Relaxed structures from a DFT study of a neutral As atom on Ge's site in H-covered Ge(001)-2×1

They can include metastable forms and reference structures, such as a clean host or a free molecule. Learned potentials proposed many of the starting structures, and made any amorphous part.

A slab (AsGe111H24), relaxed in r2SCAN+rVV10 with the first 32 atoms held:
136
Lattice="11.3144 0 0 0 11.3144 0 0 0 32.5" pbc="T T F"
H 3.415 0.586 6
H 9.072 0.586 6
H 5.071 2.242 6
H 10.728 2.242 6
H 0.586 3.415 6
H 6.244 3.415 6
H 2.242 5.071 6
H 7.899 5.071 6
H 3.415 6.244 6
H 9.072 6.244 6
H 5.071 7.899 6
H 10.728 7.899 6
H 0.586 9.072 6
H 6.244 9.072 6
H 2.242 10.728 6
H 7.899 10.728 6
Ge 4.243 1.414 7
Ge 9.9 1.414 7
Ge 1.414 4.243 7
Ge 7.072 4.243 7
Ge 4.243 7.072 7
Ge 9.9 7.072 7
Ge 1.414 9.9 7
Ge 7.072 9.9 7
Ge 0 0 8.414
Ge 5.657 0 8.414
Ge 2.829 2.829 8.414
Ge 8.486 2.829 8.414
Ge 0 5.657 8.414
Ge 5.657 5.657 8.414
Ge 2.829 8.486 8.414
Ge 8.486 8.486 8.414
Ge 1.414 1.414 9.818
Ge 7.071 1.414 9.824
Ge 4.243 4.243 9.824
Ge 9.9 4.243 9.818
Ge 1.414 7.071 9.824
Ge 7.072 7.072 9.818
Ge 4.243 9.9 9.818
Ge 9.9 9.9 9.824
Ge 2.829 0 11.227
Ge 8.486 0 11.238
Ge 0 2.829 11.227
Ge 5.657 2.828 11.238
Ge 2.828 5.657 11.238
Ge 8.486 5.657 11.226
Ge 0 8.486 11.238
Ge 5.657 8.486 11.226
Ge 4.238 1.41 12.645
Ge 9.905 1.419 12.644
Ge 1.41 4.238 12.645
Ge 7.076 4.248 12.643
Ge 4.248 7.076 12.643
Ge 9.896 7.067 12.645
Ge 1.419 9.905 12.644
Ge 7.067 9.896 12.645
Ge 0.007 0.007 14.058
Ge 2.821 2.821 14.059
Ge 8.492 2.836 14.058
Ge 5.665 5.665 14.057
Ge 11.308 5.65 14.059
Ge 2.836 8.492 14.058
Ge 8.479 8.479 14.059
Ge 5.65 11.308 14.059
Ge 7.072 1.415 15.449
Ge 4.244 4.244 15.447
Ge 1.415 7.072 15.449
Ge 9.901 9.9 15.449
Ge 1.414 1.414 15.496
Ge 9.9 4.243 15.495
Ge 7.072 7.072 15.495
Ge 4.243 9.899 15.495
Ge 8.487 0.001 16.855
Ge 5.656 2.83 16.854
Ge 11.312 2.828 16.92
Ge 2.83 5.656 16.854
Ge 8.486 5.658 16.921
Ge 0.001 8.487 16.855
Ge 5.658 8.486 16.921
Ge 2.828 11.312 16.92
Ge 4.265 1.439 18.296
Ge 9.877 1.389 18.303
Ge 7.049 4.218 18.299
Ge 1.439 4.265 18.296
Ge 4.218 7.048 18.299
Ge 9.926 7.096 18.299
Ge 1.389 9.877 18.303
Ge 7.096 9.926 18.299
Ge 5.692 0.039 19.713
Ge 8.451 2.794 19.717
Ge 2.853 2.853 19.714
Ge 5.622 5.622 19.713
Ge 0.039 5.692 19.713
Ge 2.794 8.451 19.717
Ge 8.526 8.526 19.715
Ge 11.282 11.282 19.722
Ge 1.412 1.412 21.044
Ge 9.914 4.232 21.023
Ge 7.074 7.074 21.019
Ge 4.232 9.914 21.023
Ge 7.072 1.416 21.229
Ge 4.237 4.237 21.212
Ge 1.416 7.072 21.23
Ge 9.903 9.903 21.232
Ge 11.312 2.826 22.421
Ge 8.508 5.669 22.383
Ge 5.669 8.508 22.383
Ge 2.826 11.312 22.421
Ge 8.494 0.011 22.693
Ge 5.619 2.808 22.684
Ge 2.807 5.619 22.684
Ge 0.011 8.494 22.693
Ge 7.211 4.271 23.915
Ge 4.272 7.211 23.915
Ge 4.14 1.322 24.001
Ge 9.987 1.502 23.993
Ge 1.322 4.14 24.001
Ge 9.849 6.96 23.967
Ge 6.96 9.849 23.967
Ge 1.502 9.987 23.993
As 6.233 6.233 25.098
Ge 7.997 7.997 25.188
Ge 0.533 0.533 25.268
Ge 2.283 2.283 25.271
Ge 9.042 3.371 25.282
Ge 10.789 5.118 25.273
Ge 3.371 9.042 25.282
Ge 5.118 10.789 25.273
H 5.887 5.888 26.528
H 0.144 0.144 26.705
H 2.671 2.671 26.709
H 8.6 3 26.708
H 11.158 5.527 26.709
H 8.186 8.186 26.703
H 3 8.6 26.708
H 5.527 11.158 26.71

A slab (AsGe111H24), relaxed in r2SCAN+rVV10 with the first 32 atoms held:
136
Lattice="11.3144 0 0 0 11.3144 0 0 0 32.5" pbc="T T F"
H 3.415 0.586 6
H 9.072 0.586 6
H 5.071 2.242 6
H 10.728 2.242 6
H 0.586 3.415 6
H 6.244 3.415 6
H 2.242 5.071 6
H 7.899 5.071 6
H 3.415 6.244 6
H 9.072 6.244 6
H 5.071 7.899 6
H 10.728 7.899 6
H 0.586 9.072 6
H 6.244 9.072 6
H 2.242 10.728 6
H 7.899 10.728 6
Ge 4.243 1.414 7
Ge 9.9 1.414 7
Ge 1.414 4.243 7
Ge 7.072 4.243 7
Ge 4.243 7.072 7
Ge 9.9 7.072 7
Ge 1.414 9.9 7
Ge 7.072 9.9 7
Ge 0 0 8.414
Ge 5.657 0 8.414
Ge 2.829 2.829 8.414
Ge 8.486 2.829 8.414
Ge 0 5.657 8.414
Ge 5.657 5.657 8.414
Ge 2.829 8.486 8.414
Ge 8.486 8.486 8.414
Ge 1.414 1.414 9.818
Ge 7.072 1.414 9.824
Ge 4.243 4.243 9.824
Ge 9.9 4.243 9.818
Ge 1.414 7.071 9.824
Ge 7.072 7.071 9.818
Ge 4.243 9.9 9.818
Ge 9.9 9.9 9.824
Ge 2.829 0 11.227
Ge 8.486 0 11.238
Ge 0 2.829 11.227
Ge 5.656 2.828 11.237
Ge 2.829 5.657 11.239
Ge 8.486 5.658 11.227
Ge 0.001 8.486 11.238
Ge 5.658 8.486 11.227
Ge 4.238 1.409 12.644
Ge 9.905 1.419 12.644
Ge 1.41 4.239 12.645
Ge 7.075 4.246 12.641
Ge 4.248 7.076 12.645
Ge 9.896 7.068 12.644
Ge 1.419 9.905 12.644
Ge 7.067 9.895 12.645
Ge 0.008 0.008 14.058
Ge 2.822 2.821 14.059
Ge 8.491 2.836 14.056
Ge 5.665 5.662 14.056
Ge 11.308 5.652 14.059
Ge 2.836 8.494 14.059
Ge 8.481 8.48 14.059
Ge 5.65 11.307 14.058
Ge 7.072 1.413 15.448
Ge 4.242 4.244 15.449
Ge 1.414 1.415 15.496
Ge 9.899 4.243 15.491
Ge 1.416 7.073 15.45
Ge 7.072 7.071 15.491
Ge 4.244 9.899 15.496
Ge 9.901 9.902 15.45
Ge 2.829 0 16.92
Ge 8.486 0 16.856
Ge 5.656 2.828 16.852
Ge 11.31 2.83 16.917
Ge 2.828 5.657 16.856
Ge 8.489 5.66 16.918
Ge 0.002 8.488 16.856
Ge 5.659 8.482 16.917
Ge 4.267 1.438 18.3
Ge 9.877 1.391 18.299
Ge 7.049 4.22 18.293
Ge 1.433 4.267 18.296
Ge 4.22 7.048 18.3
Ge 9.926 7.097 18.301
Ge 1.392 9.878 18.305
Ge 7.096 9.919 18.296
Ge 5.688 0.025 19.71
Ge 8.447 2.796 19.711
Ge 2.854 2.859 19.71
Ge 5.624 5.619 19.711
Ge 0.036 5.696 19.719
Ge 2.798 8.451 19.719
Ge 8.525 8.522 19.719
Ge 11.28 11.284 19.719
Ge 1.415 1.415 21.035
Ge 9.908 4.229 21.026
Ge 7.058 7.08 21.026
Ge 4.243 9.901 21.035
Ge 7.075 1.403 21.213
Ge 4.232 4.246 21.213
Ge 1.42 7.075 21.232
Ge 9.903 9.906 21.232
Ge 2.832 0.003 22.408
Ge 0.006 2.831 22.414
Ge 8.541 5.713 22.383
Ge 5.66 8.492 22.414
Ge 8.48 0.002 22.689
Ge 5.614 2.786 22.656
Ge 2.831 5.651 22.689
Ge 0.02 8.506 22.685
As 7.194 4.366 23.938
Ge 4.145 1.316 24.002
Ge 9.98 1.503 23.971
Ge 1.34 4.154 23.981
Ge 9.843 7.015 23.985
Ge 4.332 7.151 23.971
Ge 6.983 9.827 23.981
Ge 1.51 9.996 23.979
Ge 9.074 3.405 25.235
Ge 10.812 5.155 25.24
Ge 6.234 6.246 25.236
Ge 7.983 7.984 25.241
Ge 0.529 0.543 25.251
Ge 2.285 2.293 25.257
Ge 3.371 9.015 25.25
Ge 5.121 10.771 25.257
H 8.503 3.09 26.628
H 5.919 5.675 26.628
H 0.141 0.157 26.689
H 2.667 2.679 26.696
H 11.147 5.521 26.695
H 8.35 8.319 26.695
H 2.985 8.627 26.688
H 5.507 11.153 26.696

A slab (AsGe111H24), relaxed in r2SCAN+rVV10 with the first 32 atoms held:
136
Lattice="11.3144 0 0 0 11.3144 0 0 0 32.5" pbc="T T F"
H 3.415 0.586 6
H 9.072 0.586 6
H 5.071 2.242 6
H 10.728 2.242 6
H 0.586 3.415 6
H 6.244 3.415 6
H 2.242 5.071 6
H 7.899 5.071 6
H 3.415 6.244 6
H 9.072 6.244 6
H 5.071 7.899 6
H 10.728 7.899 6
H 0.586 9.072 6
H 6.244 9.072 6
H 2.242 10.728 6
H 7.899 10.728 6
Ge 4.243 1.414 7
Ge 9.9 1.414 7
Ge 1.414 4.243 7
Ge 7.072 4.243 7
Ge 4.243 7.072 7
Ge 9.9 7.072 7
Ge 1.414 9.9 7
Ge 7.072 9.9 7
Ge 0 0 8.414
Ge 5.657 0 8.414
Ge 2.829 2.829 8.414
Ge 8.486 2.829 8.414
Ge 0 5.657 8.414
Ge 5.657 5.657 8.414
Ge 2.829 8.486 8.414
Ge 8.486 8.486 8.414
Ge 1.414 1.414 9.818
Ge 7.072 1.414 9.824
Ge 4.243 4.243 9.824
Ge 9.9 4.243 9.818
Ge 1.414 7.071 9.825
Ge 7.072 7.071 9.818
Ge 4.243 9.9 9.818
Ge 9.9 9.9 9.825
Ge 2.828 -0.001 11.226
Ge 8.486 0 11.238
Ge 0 2.829 11.226
Ge 5.657 2.829 11.239
Ge 2.829 5.657 11.238
Ge 8.487 5.658 11.226
Ge 0 8.486 11.239
Ge 5.657 8.486 11.226
Ge 4.237 1.408 12.643
Ge 9.905 1.419 12.644
Ge 1.41 4.238 12.644
Ge 7.077 4.249 12.643
Ge 4.248 7.076 12.644
Ge 9.895 7.066 12.645
Ge 1.419 9.905 12.645
Ge 7.067 9.895 12.644
Ge 0.007 0.008 14.058
Ge 2.821 2.82 14.057
Ge 8.494 2.837 14.057
Ge 11.308 5.649 14.059
Ge 5.666 5.665 14.058
Ge 2.836 8.492 14.059
Ge 8.479 8.48 14.059
Ge 5.649 11.306 14.057
Ge 7.071 1.414 15.444
Ge 4.243 4.243 15.444
Ge 1.415 7.071 15.449
Ge 9.9 9.9 15.449
Ge 1.412 1.415 15.496
Ge 9.903 4.242 15.496
Ge 7.072 7.074 15.496
Ge 4.244 9.897 15.496
Ge 5.657 2.828 16.847
Ge 8.484 0.002 16.85
Ge 0 2.828 16.925
Ge 2.831 5.655 16.851
Ge 8.492 5.662 16.918
Ge 0 8.486 16.855
Ge 5.657 8.486 16.926
Ge 2.824 11.309 16.918
Ge 4.265 1.436 18.288
Ge 9.873 1.386 18.3
Ge 7.05 4.221 18.288
Ge 1.442 4.271 18.301
Ge 4.215 7.044 18.301
Ge 9.928 7.099 18.306
Ge 1.387 9.873 18.306
Ge 7.1 9.928 18.301
Ge 5.673 0.028 19.709
Ge 2.857 2.844 19.709
Ge 8.458 2.812 19.709
Ge 5.641 5.629 19.709
Ge 0.042 5.694 19.72
Ge 2.792 8.444 19.72
Ge 8.523 8.527 19.72
Ge 11.273 11.277 19.72
Ge 1.403 1.414 21.03
Ge 9.911 4.243 21.031
Ge 7.072 7.082 21.031
Ge 4.243 9.889 21.03
Ge 7.091 1.395 21.197
Ge 4.224 4.262 21.197
Ge 1.418 7.068 21.241
Ge 9.897 9.904 21.241
Ge 0 2.828 22.412
Ge 8.503 5.674 22.386
Ge 5.657 8.486 22.412
Ge 2.812 11.297 22.385
Ge 8.482 0.004 22.714
As 5.657 2.828 22.703
Ge 2.833 5.653 22.714
Ge 0 8.486 22.705
Ge 4.109 1.279 23.985
Ge 9.991 1.502 23.984
Ge 1.325 4.154 23.983
Ge 7.207 4.378 23.987
Ge 9.812 6.984 23.974
Ge 4.332 7.161 23.984
Ge 6.984 9.81 23.984
Ge 1.502 9.988 23.975
Ge 0.535 0.532 25.244
Ge 10.781 5.125 25.244
Ge 7.954 7.952 25.244
Ge 3.361 9.02 25.244
Ge 2.278 2.295 25.253
Ge 9.039 3.362 25.253
Ge 6.191 6.209 25.254
Ge 5.124 10.763 25.253
H 0.161 0.145 26.684
H 2.688 2.67 26.686
H 8.629 2.987 26.687
H 11.156 5.513 26.684
H 5.817 5.8 26.687
H 8.342 8.327 26.684
H 2.973 8.646 26.684
H 5.499 11.173 26.686

A slab (AsGe111H24), relaxed in r2SCAN+rVV10 with the first 32 atoms held:
136
Lattice="11.3144 0 0 0 11.3144 0 0 0 32.5" pbc="T T F"
H 3.415 0.586 6
H 9.072 0.586 6
H 5.071 2.242 6
H 10.728 2.242 6
H 0.586 3.415 6
H 6.244 3.415 6
H 2.242 5.071 6
H 7.899 5.071 6
H 3.415 6.244 6
H 9.072 6.244 6
H 5.071 7.899 6
H 10.728 7.899 6
H 0.586 9.072 6
H 6.244 9.072 6
H 2.242 10.728 6
H 7.899 10.728 6
Ge 4.243 1.414 7
Ge 9.9 1.414 7
Ge 1.414 4.243 7
Ge 7.072 4.243 7
Ge 4.243 7.072 7
Ge 9.9 7.072 7
Ge 1.414 9.9 7
Ge 7.072 9.9 7
Ge 0 0 8.414
Ge 5.657 0 8.414
Ge 2.829 2.829 8.414
Ge 8.486 2.829 8.414
Ge 0 5.657 8.414
Ge 5.657 5.657 8.414
Ge 2.829 8.486 8.414
Ge 8.486 8.486 8.414
Ge 1.414 1.414 9.818
Ge 7.072 1.414 9.824
Ge 4.243 4.243 9.824
Ge 9.9 4.243 9.818
Ge 1.415 7.071 9.824
Ge 7.072 7.071 9.818
Ge 4.243 9.9 9.818
Ge 9.9 9.9 9.824
Ge 2.829 0 11.228
Ge 8.486 0 11.238
Ge 0 2.829 11.226
Ge 5.657 2.828 11.238
Ge 2.829 5.657 11.238
Ge 8.486 5.657 11.229
Ge 0.001 8.486 11.238
Ge 5.658 8.485 11.226
Ge 4.239 1.41 12.645
Ge 9.905 1.419 12.643
Ge 1.41 4.239 12.644
Ge 7.075 4.246 12.644
Ge 4.248 7.076 12.644
Ge 9.897 7.068 12.644
Ge 1.419 9.904 12.645
Ge 7.067 9.895 12.643
Ge 0.007 0.008 14.059
Ge 2.821 2.822 14.058
Ge 8.492 2.834 14.058
Ge 5.663 5.663 14.059
Ge 11.309 5.651 14.059
Ge 2.837 8.493 14.059
Ge 8.48 8.48 14.059
Ge 5.65 11.306 14.058
Ge 1.415 1.414 15.496
Ge 7.072 1.411 15.45
Ge 4.24 4.243 15.45
Ge 9.9 4.243 15.492
Ge 1.418 7.071 15.451
Ge 7.072 7.072 15.492
Ge 4.243 9.9 15.496
Ge 9.9 9.904 15.451
Ge 2.829 0 16.921
Ge 8.486 0 16.862
Ge 5.653 2.824 16.852
Ge 11.313 2.83 16.918
Ge 2.829 5.657 16.862
Ge 8.486 5.657 16.915
Ge 0.005 8.491 16.852
Ge 5.659 8.484 16.918
Ge 4.266 1.437 18.303
Ge 9.88 1.395 18.303
Ge 7.046 4.217 18.29
Ge 1.434 4.263 18.303
Ge 4.223 7.052 18.303
Ge 9.925 7.097 18.29
Ge 1.392 9.878 18.303
Ge 7.091 9.92 18.303
Ge 5.689 0.03 19.718
Ge 8.428 2.786 19.716
Ge 2.858 2.86 19.718
Ge 5.614 5.6 19.716
Ge 0.043 5.715 19.716
Ge 2.799 8.454 19.718
Ge 8.543 8.529 19.716
Ge 11.283 11.285 19.718
Ge 1.414 1.415 21.035
Ge 9.93 4.213 20.998
Ge 7.041 7.102 20.998
Ge 4.243 9.9 21.035
Ge 7.068 1.4 21.235
Ge 4.229 4.24 21.234
Ge 1.428 7.075 21.235
Ge 9.903 9.915 21.234
Ge 2.828 0 22.419
Ge 0.005 2.823 22.434
As 8.485 5.657 22.386
Ge 5.651 8.492 22.434
Ge 8.486 0 22.702
Ge 5.641 2.813 22.675
Ge 2.828 5.657 22.702
Ge 0.016 8.502 22.675
Ge 4.153 1.324 23.994
Ge 9.987 1.49 23.992
Ge 1.339 4.155 23.991
Ge 7.143 4.314 23.971
Ge 9.828 7 23.97
Ge 4.318 7.159 23.992
Ge 6.984 9.825 23.992
Ge 1.504 9.991 23.995
Ge 9.028 3.37 25.226
Ge 10.773 5.115 25.226
Ge 6.199 6.2 25.226
Ge 7.943 7.945 25.226
Ge 0.54 0.538 25.261
Ge 2.291 2.29 25.261
Ge 3.366 9.026 25.261
Ge 5.118 10.777 25.261
H 0.152 0.157 26.699
H 2.673 2.678 26.699
H 8.587 3.034 26.66
H 11.11 5.558 26.659
H 5.862 5.757 26.66
H 8.386 8.281 26.659
H 2.985 8.638 26.699
H 5.506 11.159 26.699

A slab (AsGe111H24), relaxed in r2SCAN+rVV10 with the first 32 atoms held:
136
Lattice="11.3144 0 0 0 11.3144 0 0 0 32.5" pbc="T T F"
H 3.415 0.586 6
H 9.072 0.586 6
H 5.071 2.242 6
H 10.728 2.242 6
H 0.586 3.415 6
H 6.244 3.415 6
H 2.242 5.071 6
H 7.899 5.071 6
H 3.415 6.244 6
H 9.072 6.244 6
H 5.071 7.899 6
H 10.728 7.899 6
H 0.586 9.072 6
H 6.244 9.072 6
H 2.242 10.728 6
H 7.899 10.728 6
Ge 4.243 1.414 7
Ge 9.9 1.414 7
Ge 1.414 4.243 7
Ge 7.072 4.243 7
Ge 4.243 7.072 7
Ge 9.9 7.072 7
Ge 1.414 9.9 7
Ge 7.072 9.9 7
Ge 0 0 8.414
Ge 5.657 0 8.414
Ge 2.829 2.829 8.414
Ge 8.486 2.829 8.414
Ge 0 5.657 8.414
Ge 5.657 5.657 8.414
Ge 2.829 8.486 8.414
Ge 8.486 8.486 8.414
Ge 1.414 1.414 9.818
Ge 7.072 1.414 9.825
Ge 4.243 4.243 9.823
Ge 9.9 4.243 9.818
Ge 1.414 7.072 9.825
Ge 7.072 7.071 9.818
Ge 4.243 9.9 9.818
Ge 9.9 9.9 9.824
Ge 2.828 0 11.226
Ge 8.487 -0.001 11.239
Ge 0 2.828 11.227
Ge 5.657 2.829 11.238
Ge 2.829 5.657 11.238
Ge 8.486 5.658 11.227
Ge 0 8.486 11.239
Ge 5.658 8.486 11.227
Ge 4.239 1.409 12.643
Ge 9.905 1.419 12.646
Ge 1.409 4.239 12.644
Ge 7.077 4.247 12.644
Ge 4.247 7.077 12.644
Ge 9.895 7.066 12.646
Ge 1.42 9.905 12.646
Ge 7.067 9.895 12.646
Ge 0.008 0.008 14.06
Ge 2.82 2.82 14.056
Ge 8.494 2.836 14.06
Ge 11.307 5.649 14.06
Ge 5.667 5.666 14.057
Ge 2.837 8.494 14.06
Ge 8.478 8.478 14.061
Ge 5.65 11.306 14.059
Ge 7.074 1.412 15.446
Ge 4.243 4.243 15.442
Ge 1.412 7.074 15.447
Ge 1.416 1.415 15.498
Ge 9.9 4.243 15.5
Ge 7.071 7.071 15.499
Ge 4.243 9.9 15.5
Ge 9.9 9.9 15.451
Ge 5.657 2.829 16.844
Ge 2.829 5.657 16.845
Ge 8.486 0 16.856
Ge 11.313 2.823 16.927
Ge 8.488 5.662 16.927
Ge 0 8.486 16.857
Ge 5.662 8.488 16.927
Ge 2.824 11.313 16.927
Ge 4.283 1.43 18.293
Ge 9.875 1.386 18.307
Ge 7.056 4.203 18.293
Ge 1.43 4.283 18.293
Ge 4.203 7.056 18.293
Ge 9.925 7.1 18.307
Ge 1.386 9.876 18.307
Ge 7.1 9.925 18.307
Ge 5.693 0.03 19.724
Ge 2.831 2.83 19.684
Ge 8.456 2.794 19.724
Ge 0.03 5.693 19.724
Ge 5.656 5.656 19.684
Ge 2.794 8.456 19.724
Ge 8.523 8.523 19.725
Ge 11.278 11.278 19.724
Ge 1.408 1.409 21.047
Ge 9.9 4.243 21.036
Ge 7.077 7.078 21.047
Ge 4.243 9.901 21.036
Ge 7.069 1.417 21.231
As 4.243 4.243 21.224
Ge 1.417 7.069 21.231
Ge 9.9 9.9 21.248
Ge 11.308 2.828 22.411
Ge 8.492 5.659 22.411
Ge 5.658 8.492 22.411
Ge 2.827 11.309 22.411
Ge 8.481 0.005 22.706
Ge 5.671 2.815 22.744
Ge 2.815 5.671 22.744
Ge 0.005 8.481 22.707
Ge 4.133 1.319 23.995
Ge 9.984 1.501 23.982
Ge 1.319 4.133 23.996
Ge 7.167 4.354 23.995
Ge 9.816 6.986 23.982
Ge 4.353 7.168 23.996
Ge 6.985 9.817 23.982
Ge 1.501 9.985 23.982
Ge 0.523 0.524 25.247
Ge 9.024 3.363 25.248
Ge 10.775 5.123 25.248
Ge 7.963 7.963 25.247
Ge 3.363 9.026 25.248
Ge 5.123 10.776 25.248
Ge 2.277 2.277 25.266
Ge 6.209 6.21 25.266
H 0.135 0.136 26.684
H 2.665 2.665 26.702
H 8.642 2.977 26.686
H 11.158 5.508 26.686
H 5.822 5.822 26.702
H 8.351 8.351 26.684
H 2.978 8.643 26.686
H 5.509 11.159 26.686

A slab (AsGe111H24), relaxed in r2SCAN+rVV10 with the first 32 atoms held:
136
Lattice="11.3144 0 0 0 11.3144 0 0 0 32.5" pbc="T T F"
H 3.415 0.586 6
H 9.072 0.586 6
H 5.071 2.242 6
H 10.728 2.242 6
H 0.586 3.415 6
H 6.244 3.415 6
H 2.242 5.071 6
H 7.899 5.071 6
H 3.415 6.244 6
H 9.072 6.244 6
H 5.071 7.899 6
H 10.728 7.899 6
H 0.586 9.072 6
H 6.244 9.072 6
H 2.242 10.728 6
H 7.899 10.728 6
Ge 4.243 1.414 7
Ge 9.9 1.414 7
Ge 1.414 4.243 7
Ge 7.072 4.243 7
Ge 4.243 7.072 7
Ge 9.9 7.072 7
Ge 1.414 9.9 7
Ge 7.072 9.9 7
Ge 0 0 8.414
Ge 5.657 0 8.414
Ge 2.829 2.829 8.414
Ge 8.486 2.829 8.414
Ge 0 5.657 8.414
Ge 5.657 5.657 8.414
Ge 2.829 8.486 8.414
Ge 8.486 8.486 8.414
Ge 1.414 1.414 9.819
Ge 7.072 1.414 9.824
Ge 4.243 4.243 9.824
Ge 9.9 4.243 9.818
Ge 1.414 7.071 9.824
Ge 7.072 7.071 9.819
Ge 4.243 9.9 9.818
Ge 9.9 9.9 9.824
Ge 2.829 0 11.228
Ge 8.486 0.001 11.238
Ge 0 2.829 11.228
Ge 5.657 2.828 11.238
Ge 2.828 5.657 11.238
Ge 8.487 5.656 11.227
Ge 0.001 8.486 11.238
Ge 5.656 8.487 11.227
Ge 4.239 1.409 12.645
Ge 9.904 1.42 12.645
Ge 1.409 4.239 12.645
Ge 7.077 4.245 12.644
Ge 4.245 7.077 12.644
Ge 9.898 7.066 12.644
Ge 1.419 9.904 12.645
Ge 7.066 9.898 12.643
Ge 0.008 0.008 14.058
Ge 2.821 2.821 14.058
Ge 8.493 2.834 14.062
Ge 5.664 5.664 14.054
Ge 11.309 5.65 14.063
Ge 2.834 8.493 14.062
Ge 8.48 8.48 14.054
Ge 5.651 11.308 14.062
Ge 4.244 4.244 15.446
Ge 9.899 9.899 15.446
Ge 1.415 1.415 15.496
Ge 7.071 1.414 15.457
Ge 9.902 4.24 15.496
Ge 1.414 7.072 15.457
Ge 7.072 7.072 15.488
Ge 4.241 9.903 15.496
Ge 2.828 0.001 16.923
Ge 0.001 2.828 16.923
Ge 5.652 2.833 16.859
Ge 2.832 5.652 16.859
Ge 8.484 5.659 16.914
Ge 5.659 8.484 16.914
Ge 11.31 8.491 16.859
Ge 8.491 11.311 16.859
Ge 4.264 1.441 18.302
Ge 9.879 1.388 18.302
Ge 7.062 4.215 18.299
Ge 1.441 4.264 18.302
Ge 4.215 7.063 18.299
Ge 9.928 7.081 18.299
Ge 1.388 9.879 18.302
Ge 7.081 9.928 18.299
Ge 5.693 0.045 19.72
Ge 8.449 2.784 19.72
Ge 2.861 2.861 19.72
Ge 5.589 5.59 19.708
Ge 0.045 5.694 19.72
Ge 2.783 8.45 19.72
Ge 8.553 8.554 19.708
Ge 11.282 11.282 19.72
Ge 1.414 1.415 21.036
Ge 9.905 4.238 21.011
As 7.071 7.072 21.029
Ge 4.237 9.906 21.011
Ge 7.071 1.415 21.24
Ge 1.414 7.072 21.24
Ge 4.229 4.23 21.259
Ge 9.913 9.914 21.259
Ge 11.311 2.831 22.416
Ge 8.505 5.638 22.429
Ge 5.636 8.506 22.429
Ge 2.83 11.313 22.416
Ge 8.49 0.012 22.703
Ge 5.652 2.817 22.703
Ge 2.816 5.653 22.703
Ge 0.011 8.491 22.703
Ge 4.153 1.325 23.988
Ge 9.989 1.505 23.989
Ge 1.323 4.154 23.988
Ge 7.135 4.329 23.983
Ge 9.813 7.008 23.983
Ge 4.328 7.137 23.983
Ge 7.006 9.815 23.983
Ge 1.504 9.99 23.989
Ge 9.017 3.376 25.234
Ge 10.768 5.127 25.234
Ge 3.374 9.018 25.234
Ge 5.125 10.769 25.234
Ge 0.537 0.539 25.252
Ge 2.29 2.292 25.252
Ge 6.195 6.197 25.252
Ge 7.946 7.948 25.252
H 0.152 0.153 26.69
H 2.676 2.678 26.689
H 8.61 3.014 26.672
H 11.13 5.534 26.671
H 5.808 5.809 26.688
H 8.334 8.336 26.688
H 3.012 8.611 26.672
H 5.533 11.131 26.672
